Relaxed structures: amorphous SiO2/HfO2 with an oxide layer of 75% Pm and 25% Sr

Each slab has the added oxide between SiO2 below and HfO2 above. Learned potentials melted, quenched and relaxed it. DFT then relaxed only its middle, for up to 12 steps.

A slab (Hf24O107Pm6Si24Sr2), relaxed in r2SCAN:
163
Lattice="10.5 0 0 0 10.5 0 0 0 29" pbc="T T F"
O 0.8 4.905 5.174
O 2.121 7.28 5.158
O 0.813 2.128 5.519
O 10.127 7.461 5.529
O 3.674 9.359 5.463
O 4.831 1.484 5.567
O 3.021 3.514 5.634
Si 0.868 6.426 5.741
O 6.137 9.443 5.798
Si 1.425 3.586 5.922
O 0.05 10.174 5.932
Si 4.831 10.38 6.041
Si 3.241 7.932 6.129
Si 4.372 2.923 6.323
O 5.405 4.219 6.307
O 4.287 6.705 6.314
Si 9.913 8.779 6.482
O 6.742 6.724 6.55
Si 0.687 0.964 6.669
O 8.355 8.876 6.712
Si 6.857 8.357 6.794
Si 5.452 5.758 6.921
O 2.126 0.716 7.412
O 1.055 6.288 7.36
O 1.073 3.748 7.497
O 2.691 8.242 7.647
O 4.603 10.493 7.634
O 10.264 1.556 7.893
O 4.023 2.496 7.866
O 0.096 8.623 7.944
Si 1.317 7.613 8.25
Si 3.498 0.993 8.264
O 6.269 8.581 8.28
O 5.309 5.519 8.527
Si 0.381 2.865 8.652
O 9.649 3.739 9.316
O 3.377 0.34 9.718
O 1.346 2.358 9.789
O 1.288 7.719 9.848
Si 6.944 8.532 9.782
Si 6.012 5.491 9.966
O 8.474 8.951 9.976
O 7.174 4.326 10.06
O 6.655 6.954 10.368
Pm 0.125 9.623 10.419
Si 8.776 4.331 10.56
O 6.026 9.509 10.691
O 1.913 4.988 10.817
O 4.861 5.067 11.024
Si 3.226 0.679 11.312
O 3.764 2.229 11.306
O 9.064 5.71 11.268
O 3.797 8.152 11.431
Hf 1.995 3.255 11.482
O 1.689 0.53 11.704
Sr 6.219 1.972 11.715
O 8.859 3.142 11.758
Si 5.034 9.011 11.927
Pm 2.056 6.87 11.972
O 4.363 0.001 12.302
O 0.365 8.552 12.36
Si 4.702 4.769 12.623
Pm 7.586 6.625 12.899
O 3.33 3.992 13.043
O 0.721 3.381 13.069
O 6.064 4.097 13.109
O 5.993 8.445 13.096
Si 9.608 3.427 13.22
O 4.327 6.262 13.239
O 8.991 10.112 13.325
O 6.845 1.054 13.731
Si 10.017 8.893 13.691
O 8.973 4.728 13.965
O 1.384 5.971 14.077
O 9.277 7.513 14.128
O 9.268 2.148 14.177
Si 8.307 0.791 14.274
O 6.358 6.141 14.787
Si 4.803 6.5 14.8
Hf 2.314 4.297 14.855
O 0.332 9.426 14.97
Hf 10.223 5.963 15.409
Sr 5.436 10.038 15.364
O 3.927 5.349 15.624
Pm 7.096 4.056 15.658
O 4.432 7.76 15.726
O 3.07 2.635 15.763
O 0.54 4.154 15.777
O 8.387 0.555 15.857
O 5.788 2.107 16.318
O 8.411 5.961 16.306
O 0.936 7.324 16.439
Si 0.507 8.912 16.519
Pm 0.051 1.81 16.637
Si 4.21 2.097 16.844
O 1.345 10.171 17.078
O 3.868 0.545 17.154
O 8.543 3.09 17.381
Hf 4.029 6.631 17.536
O 9.757 8.686 17.53
O 6.159 4.963 17.566
O 6.448 9.927 17.594
Hf 7.467 1.154 17.805
O 2.509 5.421 18.027
O 4.159 3.135 18.099
Hf 7.687 6.314 18.175
O 0.641 3.123 18.294
O 2.984 8.098 18.266
O 9.381 0.806 18.37
O 9.679 5.743 18.412
O 5.686 7.243 18.51
Hf 2.687 10.298 18.745
Pm 1.111 6.922 18.985
O 6.488 2.107 19.156
Hf 9.603 3.95 19.191
O 2.394 1.632 19.252
Hf 2.454 3.614 19.309
Hf 5.816 3.883 19.305
O 8.004 7.93 19.297
Hf 9.394 9.522 19.328
Hf 6.098 9.04 19.37
O 7.654 4.86 19.744
O 0.853 9.647 19.771
O 4.375 9.998 19.847
O 4.156 4.808 19.949
O 7.62 10.342 19.927
O 0.837 4.849 20.003
O 2.494 3.596 21.529
O 5.991 3.598 21.531
O 9.493 3.593 21.533
O 2.494 8.844 21.545
O 5.992 8.846 21.545
O 9.492 8.842 21.544
O 2.494 0.87 21.732
O 5.996 0.871 21.735
O 9.494 0.865 21.737
O 2.493 6.122 21.73
O 5.999 6.122 21.735
O 9.496 6.12 21.731
Hf 0.744 5.008 22.015
Hf 4.245 5.01 22.015
Hf 7.746 5.008 22.018
Hf 0.745 10.256 22.028
Hf 4.244 10.258 22.028
Hf 7.743 10.256 22.03
Hf 2.495 2.347 23.114
Hf 5.995 2.346 23.116
Hf 9.495 2.342 23.117
Hf 2.495 7.589 23.124
Hf 5.996 7.591 23.126
Hf 9.496 7.588 23.124
O 0.745 1.198 23.547
O 4.245 1.199 23.545
O 0.747 3.637 23.486
O 4.241 3.638 23.486
O 7.74 3.635 23.488
O 0.744 6.442 23.546
O 4.244 6.443 23.544
O 7.75 6.442 23.549
O 0.745 8.884 23.5
O 4.243 8.884 23.5
O 7.74 8.882 23.502
O 7.745 1.197 23.55

A slab (Hf24O107Pm6Si24Sr2), relaxed in r2SCAN:
163
Lattice="10.5 0 0 0 10.5 0 0 0 29" pbc="T T F"
O 8.537 1.519 5.103
O 7.627 9.33 5.139
O 7.318 6.586 5.205
O 9.685 7.836 5.335
O 0.241 3.421 5.445
O 8.149 4.062 5.378
O 1.026 5.926 5.609
O 5.529 4.662 5.75
Si 7.677 0.293 5.833
Si 9.214 2.897 5.762
Si 8.112 7.9 5.769
Si 7.079 5.138 5.939
O 2.837 4.144 5.997
Si 1.261 4.443 6.247
Si 0.442 7.311 6.187
O 6.146 0.677 6.267
O 1.574 8.473 6.453
Si 4.309 4.074 6.675
O 4.557 2.524 6.988
O 8.451 0.153 7.251
O 9.367 2.627 7.36
O 7.882 7.853 7.39
O 7.405 5.312 7.531
Si 5.653 1.527 7.586
O 10.353 6.924 7.638
O 3.285 7.091 7.751
Si 2.449 8.462 7.837
O 0.984 4.418 7.866
Si 8.473 1.536 8.12
O 4.376 4.827 8.11
O 7.002 2.208 8.189
O 3.362 9.729 8.185
Si 7.291 6.694 8.379
O 5.745 7.101 8.527
Si 4.351 6.326 8.686
O 5.397 0.476 8.771
Si 0.095 7.484 9.133
O 1.468 8.339 9.116
Si 0.449 4.53 9.432
O 9.035 0.911 9.52
O 9.425 8.554 9.514
Si 4.075 10.422 9.468
O 9.631 3.775 9.814
O 7.719 6.491 9.926
O 0.322 6.118 9.966
O 3.715 6.286 10.146
O 3.539 1.197 10.327
Si 9.325 9.991 10.281
O 1.707 3.999 10.415
O 5.23 3.355 10.506
O 4.327 9.271 10.583
Sr 7.509 4.077 10.65
O 0.388 10.048 10.818
Si 4.458 2.237 11.273
O 8.181 9.841 11.411
Si 3.81 6.395 11.707
Si 2.109 3.947 11.946
Pm 7.222 7.648 11.944
Si 1.09 0.001 12.156
Si 3.919 9.181 12.166
O 0.842 1.572 12.255
O 3.245 2.843 12.317
O 5.281 6.257 12.31
O 3.155 7.744 12.336
O 5.386 1.517 12.42
O 2.817 5.335 12.489
O 2.647 10.185 12.528
O 9.567 7.452 12.559
O 0.809 3.933 13.003
O 5.289 9.163 12.988
O 7.941 5.386 13.056
O 9.022 2.508 13.204
Pm 7.489 0.794 13.361
Si 0.101 2.427 13.426
O 0.171 9.804 13.383
Si 9.566 8.579 13.724
Pm 10.019 5.703 13.916
O 8.036 9.042 13.914
Pm 4.437 2.203 14.534
O 5.928 4.073 14.484
Si 7.139 5.129 14.47
Pm 4.293 5.934 14.598
O 0.709 1.99 14.826
O 6.497 6.567 14.88
O 10.211 7.847 15.02
O 6.125 0.922 15.128
Sr 5.876 9 15.338
O 8.426 4.705 15.484
O 9.075 0.499 15.623
O 3.318 4.132 15.64
Pm 0.844 10.356 15.567
O 3.662 7.751 15.717
O 3.029 0.771 15.766
O 7.421 9.291 17.417
Hf 8.633 0.525 17.451
Hf 8.642 4.469 17.515
O 4.721 5.922 17.45
O 2.168 6.035 17.503
O 9.953 6.055 17.519
O 2.131 9.394 17.482
O 9.997 9.432 17.546
Hf 3.429 0.564 17.634
O 4.367 2.456 17.577
O 9.441 2.531 17.587
Hf 3.382 4.362 17.561
O 7.436 6.149 17.589
O 4.725 9.473 17.552
Hf 3.352 7.702 17.656
Hf 8.626 7.728 17.957
O 7.012 3.964 18.641
O 6.964 0.934 18.68
O 1.694 1 18.679
O 1.714 3.937 18.741
Hf 0.803 5.955 19.012
Hf 5.974 5.995 19.011
Hf 6.044 9.498 19.035
Hf 0.331 2.485 19.078
Hf 5.721 2.477 19.073
Hf 0.797 9.472 19.073
O 1.852 7.724 19.306
O 4.642 7.69 19.423
O 7.169 7.777 19.409
O 4.562 0.677 19.54
O 9.78 0.663 19.5
O 4.577 4.292 19.506
O 9.773 4.324 19.496
O 9.869 7.747 19.537
O 5.731 9.492 21.149
O 0.486 2.477 21.171
O 5.733 2.481 21.15
O 0.484 5.981 21.174
O 5.731 5.986 21.153
O 0.486 9.483 21.172
O 3.204 2.484 21.354
O 8.459 2.478 21.358
O 3.202 5.985 21.35
O 8.459 5.982 21.361
O 3.202 9.485 21.352
O 8.458 9.481 21.356
Hf 4.321 0.735 21.633
Hf 4.32 4.235 21.634
Hf 4.319 7.736 21.631
Hf 9.576 0.73 21.653
Hf 9.573 4.23 21.655
Hf 9.574 7.733 21.655
Hf 6.981 2.48 22.739
Hf 6.982 5.983 22.74
Hf 6.982 9.483 22.738
Hf 1.74 2.481 22.753
Hf 1.741 5.982 22.753
Hf 1.741 9.483 22.754
O 0.445 0.734 23.13
O 5.689 0.739 23.11
O 0.444 4.232 23.13
O 5.688 4.237 23.107
O 0.445 7.734 23.13
O 5.689 7.742 23.103
O 2.89 0.732 23.17
O 8.131 0.729 23.172
O 2.888 4.234 23.168
O 8.128 4.23 23.171
O 2.889 7.732 23.169
O 8.129 7.733 23.173

A slab (Hf24O107Pm6Si24Sr2), relaxed in r2SCAN:
163
Lattice="10.5 0 0 0 10.5 0 0 0 29" pbc="T T F"
O 0.289 7.352 5.172
O 8.168 8.371 5.171
O 7.539 0.433 5.331
O 5.524 9.154 5.302
O 8.546 5.795 5.38
O 2.95 8.216 5.377
O 7.878 3.098 5.706
Si 9.219 7.242 5.705
Si 7.068 9.426 5.772
O 3.415 0.221 6.033
Si 4.06 9.236 6.032
O 9.895 1.526 6.099
O 10.325 4.081 6.077
Si 1.636 7.568 6.099
Si 8.265 1.59 6.208
O 1.94 2.366 6.226
Si 8.732 4.411 6.199
Si 0.412 2.685 6.642
O 2.099 6.208 6.871
Si 2.875 1.327 7.077
O 9.375 7.399 7.323
O 1.203 8.597 7.288
O 7.112 9.356 7.404
O 4.313 8.902 7.583
O 4.19 2.051 7.722
O 8.316 4.594 7.743
O 7.849 1.303 7.786
O 9.588 9.929 8.036
Si 10.303 8.498 8.086
O 1.874 0.763 8.267
O 0.317 2.795 8.271
O 5.764 4.244 8.272
O 3.12 4.274 8.297
Si 2.657 5.803 8.346
Si 8.041 10.284 8.372
Si 4.426 3.384 8.625
Si 7.191 4.573 8.84
O 3.954 6.67 8.802
Si 4.158 8.249 9.034
Si 0.864 1.622 9.348
O 1.637 6.2 9.567
O 0.056 8.177 9.646
O 2.75 8.68 9.709
O 5.43 8.591 9.924
O 7.635 10.087 9.905
O 4.671 2.922 10.127
O 0.047 0.514 10.164
Si 1.549 7.711 10.21
O 7.544 4.915 10.28
O 1.287 2.654 10.58
Si 6.62 9.157 10.881
O 7.553 8.025 11.502
O 1.377 7.986 11.756
Pm 10.084 9.519 11.787
Pm 5.618 2.017 11.881
O 5.997 10.247 11.919
O 7.715 2.628 12.116
Si 1.062 2.617 12.194
O 5.341 6.025 12.297
Pm 7.603 5.721 12.424
O 10.188 1.756 12.732
O 2.471 1.895 12.7
O 0.931 3.978 13.021
O 9.653 7.01 12.953
Si 8.713 2.358 13.338
O 3.77 4.085 13.327
Sr 1.73 6.215 13.359
Si 4.938 5.23 13.629
O 8.596 9.369 13.676
Si 3.348 2.598 13.883
O 0.692 9.904 14.037
O 4.77 1.79 14.095
O 6.29 4.439 14.057
Si 8.915 7.815 14.099
O 8.883 3.696 14.233
Sr 6.247 9.976 14.329
O 8.168 1.22 14.395
O 7.593 7.113 14.697
O 4.317 6.206 14.765
O 3.206 10.446 14.805
Si 1.911 9.538 15.047
O 2.394 7.983 15.09
O 2.557 2.578 15.282
Hf 9.573 10.446 15.389
Pm 0.361 3.601 15.459
O 0.64 5.815 15.48
O 9.725 8.135 15.491
Pm 7.189 3.881 16.111
Hf 3.835 1.131 16.329
O 10.105 1.506 16.412
Hf 4.08 7.343 16.362
O 5.91 8.425 16.407
O 1.103 9.596 16.538
O 4.74 2.976 16.725
Hf 0.725 7.337 16.701
Hf 7.928 7.647 16.838
O 8.416 9.811 16.884
O 9.265 4.151 16.992
O 2.498 6.446 17.142
O 3.706 9.494 17.103
O 7.143 5.867 17.206
O 5.601 0.686 17.366
O 4.836 5.295 17.427
O 2.478 1.298 17.775
O 9.611 6.764 17.784
Si 4.062 3.922 17.883
O 2.438 4.078 18.091
Hf 5.588 9.336 18.343
O 7.466 2.69 18.421
Pm 9.225 1.072 18.553
O 4.423 7.636 18.597
Hf 2.318 9.787 18.592
O 1.466 8.024 18.732
O 7.04 7.96 18.715
Hf 9.405 4.877 18.768
Hf 5.987 6.214 18.974
Hf 5.962 1.742 19.117
O 0.054 2.987 19.082
Hf 2.433 6.248 19.145
O 4.252 2.88 19.205
Hf 1.898 2.423 19.346
O 7.164 0.123 19.48
O 0.837 0.39 19.512
O 0.686 5.422 19.614
O 4.116 10.33 19.578
O 7.607 5.179 19.659
O 4.16 5.364 19.727
O 2.346 1.404 21.25
O 5.842 1.401 21.248
O 9.345 1.398 21.248
O 5.845 6.649 21.246
O 9.347 6.649 21.246
O 2.338 6.652 21.244
O 2.344 4.125 21.439
O 5.846 4.124 21.44
O 9.345 4.121 21.435
O 2.345 9.377 21.441
O 5.845 9.374 21.438
O 9.345 9.373 21.437
Hf 0.594 5.243 21.728
Hf 4.095 5.241 21.727
Hf 7.596 5.24 21.729
Hf 0.596 10.493 21.731
Hf 4.096 10.494 21.732
Hf 7.595 10.491 21.73
Hf 2.344 2.658 22.832
Hf 5.844 2.656 22.831
Hf 9.345 2.657 22.83
Hf 2.343 7.906 22.828
Hf 5.844 7.906 22.828
Hf 9.345 7.905 22.829
O 0.595 1.366 23.204
O 4.096 1.367 23.205
O 7.594 1.365 23.2
O 0.594 6.615 23.202
O 4.091 6.616 23.195
O 7.596 6.615 23.198
O 0.592 3.808 23.257
O 4.094 3.808 23.258
O 7.596 3.807 23.258
O 0.594 9.057 23.258
O 4.095 9.056 23.258
O 7.594 9.056 23.257

A slab (Hf24O107Pm6Si24Sr2), relaxed in r2SCAN:
163
Lattice="10.5 0 0 0 10.5 0 0 0 29" pbc="T T F"
O 8.62 4.161 5.015
O 5.714 4.137 5.207
O 0.747 5.16 5.173
O 2.702 7.331 5.3
O 5.277 7.773 5.486
O 3.892 2.138 5.634
O 7.341 6.293 5.624
Si 7.195 4.681 5.685
Si 10.064 4.243 5.834
O 3.81 9.864 5.812
O 3.202 4.806 5.923
Si 2.022 5.938 5.889
Si 4.367 3.67 6.057
Si 3.845 8.242 6.054
O 0.061 2.708 6.183
Si 6.628 7.547 6.34
O 7.486 8.92 6.272
O 9.301 0.423 6.453
Si 3.911 0.792 6.592
Si 8.727 9.537 7.104
O 7.202 4.192 7.223
O 9.757 8.275 7.186
Si 9.943 1.676 7.307
O 9.688 4.899 7.285
O 1.394 6.51 7.272
O 2.667 0.768 7.603
O 5.21 1.019 7.588
O 4.679 3.568 7.647
O 3.847 7.892 7.658
O 6.277 7.185 7.907
Si 0.535 7.675 7.992
Si 8.517 4.153 8.142
O 1.433 8.998 8.236
O 8.979 2.593 8.259
O 0.371 0.977 8.439
Si 1.675 0.043 8.64
Si 5.148 2.332 8.575
O 8.257 10.079 8.554
Si 4.896 7.31 8.765
O 6.549 2.707 9.336
O 8.307 5.063 9.423
O 0.042 7.042 9.377
O 4.407 5.958 9.555
O 4.11 2.245 9.865
O 4.679 8.364 9.919
O 2.828 10.371 9.858
Si 7.614 10.222 10.075
O 5.914 10.416 10.09
Si 4.332 9.875 10.341
O 8.006 1.114 10.797
O 2.018 6.097 10.843
Si 7.121 2.454 10.859
Si 0.496 6.663 10.872
Si 8.495 5.056 11.013
Si 3.603 5.799 10.979
O 8.471 9.136 10.953
O 10.007 5.481 11.411
Si 4.226 2.66 11.471
O 8.155 3.551 11.452
O 3.923 4.312 11.58
O 7.414 6.068 11.629
O 5.825 2.472 11.832
O 0.283 7.997 11.762
O 4.007 9.624 11.925
O 4.122 6.799 12.169
O 6.241 8.365 12.201
Si 9.461 8.855 12.263
O 3.404 1.874 12.563
Si 4.682 8.291 12.633
Si 7.18 7.173 12.792
O 8.612 7.801 13.209
O 9.863 10.093 13.156
O 6.407 6.561 14.032
Pm 2.914 0.021 14.134
O 4.38 8.589 14.142
Pm 4.704 4.966 14.245
O 6.572 3.835 14.637
O 2.271 4.899 14.917
O 1.477 8.771 15.047
O 1.223 1.472 15.269
Sr 8.578 5.148 15.345
Pm 10.06 10.32 15.399
Pm 6.157 1.879 15.507
O 4.447 0.299 15.661
Hf 1.994 6.953 15.733
O 4.08 6.607 15.753
O 4.027 3.121 15.877
O 7.989 0.536 16.005
Hf 2.118 3.22 16.068
Pm 5.812 8.071 16.07
O 0.29 6.122 16.197
O 7.308 6.551 16.571
O 6.137 1.783 17.778
O 1.92 4.359 17.787
Sr 4.138 5.426 17.822
O 2.212 7.133 17.811
O 2.173 1.917 17.855
O 9.576 1.857 17.931
O 6.221 9.653 17.866
Pm 4.114 0.52 17.953
O 9.224 4.587 17.996
O 2.096 9.813 18.009
O 9.605 9.812 17.953
Hf 7.828 0.602 18.129
O 6.198 4.389 18.07
O 9.279 7.089 18.189
Hf 0.408 5.886 18.284
O 5.579 7.141 18.419
Hf 7.505 5.949 18.486
Hf 0.646 0.709 18.555
Hf 5.986 3.113 19.537
Hf 2.202 8.502 19.484
O 4.153 2.101 19.592
Hf 2.4 3.248 19.597
Hf 9.378 3.253 19.555
Hf 9.382 8.456 19.599
Hf 6.057 8.613 19.611
O 7.725 2.017 19.69
O 0.627 7.295 19.828
O 4.107 9.4 19.879
O 0.668 2.065 19.992
O 0.592 4.602 19.992
O 7.628 7.362 19.994
O 7.747 9.896 19.954
O 7.683 4.54 20.117
O 3.974 4.581 20.056
O 0.644 9.816 20.089
O 2.377 3.396 21.708
O 5.876 3.401 21.705
O 9.384 3.396 21.707
O 2.381 8.645 21.715
O 5.879 8.65 21.713
O 9.388 8.645 21.716
O 2.376 0.673 21.911
O 5.878 0.675 21.905
O 9.38 0.672 21.91
O 2.379 5.924 21.909
O 5.88 5.928 21.901
O 9.381 5.925 21.905
Hf 0.63 4.811 22.193
Hf 4.13 4.813 22.189
Hf 7.629 4.814 22.188
Hf 0.63 10.06 22.202
Hf 4.126 10.062 22.198
Hf 7.628 10.063 22.197
Hf 9.378 2.148 23.294
Hf 2.377 2.151 23.296
Hf 5.877 2.151 23.29
Hf 2.38 7.396 23.3
Hf 5.881 7.398 23.295
Hf 9.383 7.395 23.299
O 0.626 1.003 23.724
O 4.128 1.005 23.72
O 7.626 1.005 23.718
O 0.627 3.444 23.669
O 4.127 3.446 23.664
O 7.626 3.445 23.66
O 0.629 6.25 23.721
O 4.133 6.251 23.717
O 7.63 6.252 23.716
O 0.633 8.692 23.678
O 4.128 8.694 23.672
O 7.631 8.693 23.669

A slab (Hf24O107Pm6Si24Sr2), relaxed in r2SCAN:
163
Lattice="10.5 0 0 0 10.5 0 0 0 29" pbc="T T F"
O 6.755 5.609 5.149
O 3.919 6.022 5.14
O 9.316 6.219 5.157
O 10.026 8.776 5.156
O 8.464 3.611 5.324
O 1.366 6.71 5.322
O 8.96 0.891 5.538
Si 8.218 5.173 5.723
Si 10.4 7.28 5.724
O 2.693 2.35 5.836
Si 5.292 5.45 5.823
O 5.055 3.831 5.89
O 0.951 0.298 6.004
Si 9.948 10.167 6.006
Si 8.991 2.382 6.243
Si 2.692 6.386 6.174
O 4.995 1.237 6.531
Si 4.161 2.634 6.508
O 0.071 2.704 6.515
Si 1.38 1.749 6.602
O 3.12 7.67 7.068
O 5.299 9.043 7.142
O 5.401 6.365 7.19
O 2.547 5.173 7.267
O 8.339 5.241 7.342
O 10.437 7.407 7.355
O 9.418 9.768 7.504
O 8.08 2.36 7.597
Si 5.199 0.071 7.657
Si 4.609 7.704 7.725
O 3.86 3.095 8.03
O 1.715 1.569 8.165
O 6.625 0.3 8.365
Si 9.597 8.398 8.354
O 3.906 0.121 8.635
Si 3.162 4.442 8.595
O 8.208 7.57 8.623
Si 8.342 5.941 8.783
Si 7.379 1.658 8.892
Si 2.709 0.973 9.339
O 4.818 7.585 9.357
O 4.324 5.077 9.54
O 6.881 5.679 9.501
O 1.932 4.173 9.586
O 6.383 2.583 9.701
O 9.47 5.323 9.731
O 10.321 8.709 9.749
O 8.569 1.134 9.88
Si 5.461 6.19 10.026
O 1.881 10.27 10.091
O 3.284 1.888 10.493
Si 0.613 9.641 10.795
O 1.852 6.372 10.979
Si 1.823 4.717 11.095
Pm 4.903 3.233 11.216
Si 8.562 0.611 11.398
Si 9.466 5.219 11.369
O 7.68 9.722 11.518
O 10.166 0.161 11.615
O 5.353 6.252 11.615
O 0.347 4.35 11.743
O 9.837 6.759 11.836
Sr 4.065 8.402 11.943
O 1.243 8.664 11.97
O 8.2 4.656 12.072
Si 0.884 7.081 12.093
O 2.887 4.247 12.179
O 8.211 1.603 12.596
Si 7.254 9.236 13.034
O 5.724 3.387 13.278
O 5.723 9.777 13.303
O 7.374 7.666 13.366
O 1.318 6.471 13.513
Pm 6.855 5.378 13.679
O 1.942 1.817 13.85
O 8.266 9.926 14.102
Sr 10.343 0.605 14.163
Pm 1.647 4.148 14.197
Pm 6.671 1.719 14.333
O 3.337 8.177 14.253
O 4.363 1.226 14.867
O 9.084 5.63 15.046
O 0.176 8.805 15.093
Si 2.802 1.478 15.17
Hf 1.698 7.63 15.172
O 10.38 3.16 15.373
Pm 4.629 9.541 15.446
O 7.735 3.427 15.455
Pm 8.415 8.02 15.523
Si 9.124 4.188 15.75
O 6.493 6.529 15.691
O 2.231 0.104 15.948
O 1.417 5.78 16.036
O 2.455 2.813 16.09
O 6.809 9.775 16.171
O 2.188 8.031 17.241
O 10.159 0.936 17.371
Hf 0.866 2.789 17.397
O 9.678 4.341 17.37
O 4.429 5.001 17.394
Hf 5.948 6.271 17.52
O 4.853 0.49 17.555
O 4.896 8.13 17.555
O 10.229 8.056 17.609
Hf 1.164 9.906 17.714
Hf 0.98 6.263 17.946
O 7.478 7.823 17.977
Hf 6.31 9.618 18.059
O 1.992 1.383 18.313
O 1.748 4.298 18.368
O 7.262 5.27 18.577
O 7.784 2.498 18.961
Hf 3.771 0.949 19.119
Hf 3.638 4.64 19.114
Hf 3.617 8.016 19.147
Hf 9.111 1.089 19.157
Hf 8.7 4.24 19.201
Hf 9.027 8.15 19.176
O 2.506 9.684 19.191
O 7.871 9.982 19.237
O 2.37 6.454 19.352
O 9.989 6.234 19.516
O 10.321 2.738 19.576
O 4.473 2.808 19.56
O 4.925 6.331 19.63
O 10.367 9.774 19.567
O 4.997 9.686 19.721
O 3.791 1.015 21.284
O 9.041 1.02 21.282
O 3.795 4.516 21.284
O 9.045 4.521 21.283
O 3.797 8.021 21.287
O 9.048 8.013 21.285
O 1.066 1.014 21.477
O 6.316 1.016 21.481
O 1.07 4.516 21.48
O 6.32 4.517 21.478
O 1.075 8.015 21.478
O 6.322 8.014 21.48
Hf 5.202 2.766 21.768
Hf 10.452 2.766 21.765
Hf 5.206 6.265 21.768
Hf 10.454 6.266 21.768
Hf 5.203 9.764 21.769
Hf 10.455 9.763 21.764
Hf 2.537 1.014 22.866
Hf 7.787 1.016 22.866
Hf 2.538 4.513 22.868
Hf 7.789 4.516 22.867
Hf 2.541 8.014 22.869
Hf 7.791 8.014 22.868
O 3.829 2.765 23.236
O 9.079 2.768 23.234
O 3.832 6.263 23.237
O 9.083 6.265 23.24
O 3.832 9.766 23.242
O 9.081 9.767 23.232
O 1.388 2.763 23.294
O 6.639 2.767 23.295
O 1.391 6.265 23.298
O 6.642 6.265 23.297
O 1.39 9.763 23.294
O 6.641 9.764 23.295

A slab (Hf24O107Pm6Si24Sr2), relaxed in r2SCAN:
163
Lattice="10.5 0 0 0 10.5 0 0 0 29" pbc="T T F"
O 10.09 9.16 5.088
O 9.346 1.275 5.172
O 10.116 6.56 5.157
O 9.196 4.045 5.303
O 2.081 8.043 5.397
Si 0.441 7.893 5.669
O 7.469 5.895 5.838
Si 9.087 5.543 5.949
Si 9.2 10.285 5.864
O 4.703 9.292 5.988
O 7.614 9.796 5.96
Si 9.341 2.633 6.093
O 4.55 5.86 6.144
O 5.853 1.203 6.154
Si 3.198 8.731 6.469
Si 6.062 10.117 6.499
O 5.995 3.833 6.615
Si 6.083 5.442 6.611
O 0.166 2.857 6.995
Si 6.465 2.39 7.097
O 8.076 2.392 7.072
O 2.293 9.936 7.064
Si 3.392 6.002 7.346
O 0.282 7.858 7.311
O 10.027 10.475 7.269
O 1.754 5.787 7.412
O 9.614 5.577 7.525
O 3.493 7.612 7.622
Si 1.002 10.329 7.963
O 6.267 6.156 8.054
Si 0.398 6.431 8.121
O 6.15 9.936 8.116
O 3.85 4.76 8.315
O 1.461 1.271 8.545
Si 0.568 2.601 8.537
O 6.029 2.026 8.615
O 1.526 3.774 9.088
O 9.648 2.958 9.25
Si 5.882 0.544 9.281
O 0.79 9.48 9.394
Si 6.965 6.032 9.506
Si 3.055 4.05 9.583
O 7.443 4.481 9.731
O 0.487 6.538 9.673
O 8.313 6.938 9.741
O 4.552 0.082 10.207
O 3.626 2.707 10.189
Si 8.806 3.809 10.311
O 6.859 0.315 10.593
O 5.915 6.519 10.629
Si 9.665 6.653 10.601
O 3.041 5.194 10.759
Si 0.297 9.417 10.975
O 9.602 0.038 11.13
O 9.55 5.077 11.128
O 8.374 2.611 11.331
O 0.479 2.262 11.487
O 10.055 7.973 11.451
Si 5.583 10.332 11.533
Pm 2.676 1.316 11.674
Si 9.599 1.501 11.823
O 5.641 8.801 12.002
O 1.501 9.712 12.005
Si 5.706 7.188 12.095
Si 3.578 5.152 12.282
O 5.19 0.848 12.7
O 4.694 4.069 12.687
O 4.281 6.642 12.661
Pm 6.648 2.928 13.074
O 6.933 6.813 13.073
O 9.225 1.55 13.376
O 2.37 5.08 13.352
O 1.985 2.179 13.6
Pm 0.276 3.793 13.555
O 8.27 4.545 13.583
Si 7.402 5.745 14.231
Pm 1.639 8.637 14.714
O 6.101 5.093 14.944
O 0.279 5.58 14.877
O 6.97 2.119 15.052
O 3.043 10.302 15.054
Pm 3.813 5.208 15.265
O 0.438 10.398 15.303
Sr 5.263 0.517 15.382
Hf 1.88 1.412 15.378
O 8.287 6.531 15.357
Pm 8.841 0.811 15.555
O 0.181 2.708 15.688
O 3.384 2.964 15.818
Si 9.779 6.181 15.934
O 7.2 9.627 15.85
O 3.215 7.455 16.087
O 10.485 7.613 16.318
Sr 6.935 3.63 16.941
O 9.481 5.125 17.236
O 1.835 1.737 17.518
O 4.757 4.752 17.473
O 5.219 2.002 17.594
O 8.826 2.224 17.567
O 1.823 4.447 17.649
Hf 7.034 8.881 17.644
O 5.135 9.879 17.602
Hf 0.154 3.108 17.705
O 8.929 10.059 17.721
Hf 3.672 8.454 17.788
O 1.772 9.383 17.766
Hf 3.545 3.058 17.868
O 5.619 7.402 18.031
Hf 10.35 8.624 18.077
O 8.468 7.533 18.289
O 3.305 6.929 19.05
Hf 5.135 5.79 19.111
Hf 1.833 0.469 19.215
Hf 5.325 0.749 19.214
Hf 1.792 5.626 19.249
Hf 8.954 5.823 19.17
O 0.285 6.975 19.176
Hf 8.716 0.929 19.253
O 0.129 1.779 19.324
O 7.071 5.035 19.352
O 3.479 1.723 19.466
O 7.002 1.855 19.547
O 7.017 9.792 19.539
O 10.477 4.434 19.609
O 3.541 4.434 19.694
O 3.546 9.678 19.662
O 0.076 9.76 19.745
O 1.788 0.39 21.319
O 5.299 0.385 21.323
O 8.799 0.389 21.32
O 1.783 5.637 21.316
O 5.298 5.634 21.317
O 8.787 5.64 21.319
O 1.788 3.114 21.509
O 5.291 3.108 21.507
O 8.789 3.113 21.511
O 1.793 8.364 21.505
O 5.296 8.361 21.511
O 8.794 8.362 21.516
Hf 0.037 4.232 21.8
Hf 3.54 4.227 21.797
Hf 7.04 4.231 21.802
Hf 0.044 9.484 21.802
Hf 3.544 9.48 21.802
Hf 7.047 9.48 21.805
Hf 1.789 1.647 22.901
Hf 5.292 1.646 22.902
Hf 8.791 1.646 22.902
Hf 1.79 6.897 22.896
Hf 5.293 6.894 22.899
Hf 8.793 6.894 22.903
O 0.044 0.356 23.276
O 3.541 0.355 23.269
O 7.048 0.356 23.274
O 0.039 2.798 23.329
O 3.54 2.796 23.327
O 7.037 2.797 23.331
O 0.038 5.606 23.271
O 3.541 5.604 23.261
O 7.042 5.605 23.275
O 0.047 8.047 23.329
O 3.541 8.044 23.327
O 7.041 8.046 23.332
